Relaxed crystal structures

Lu4HfGe3O14 (R-3m), relaxed in r2SCAN:
{"group": "R-3m", "cell": {"a": 7.016, "c": 17.381}, "sites": [["Hf", "3a", 0, 0, 0], ["Ge", "9d", 0.5, 0, 0.5], ["Lu", "3b", 0, 0, 0.5], ["Lu", "9e", 0.5, 0, 0], ["O", "6c", 0, 0, 0.3766], ["O", "18h", 0.8525, 0.1475, 0.0581], ["O", "18h", 0.1355, 0.8645, 0.1863]]}

Y3AlThGe3O14 (R-3m), relaxed in r2SCAN:
{"group": "R-3m", "cell": {"a": 7.075, "c": 17.258}, "sites": [["Al", "3a", 0, 0, 0], ["Ge", "9d", 0.5, 0, 0.5], ["Th", "3b", 0, 0, 0.5], ["Y", "9e", 0.5, 0, 0], ["O", "6c", 0, 0, 0.3726], ["O", "18h", 0.8639, 0.1361, 0.0592], ["O", "18h", 0.1349, 0.8651, 0.1916]]}
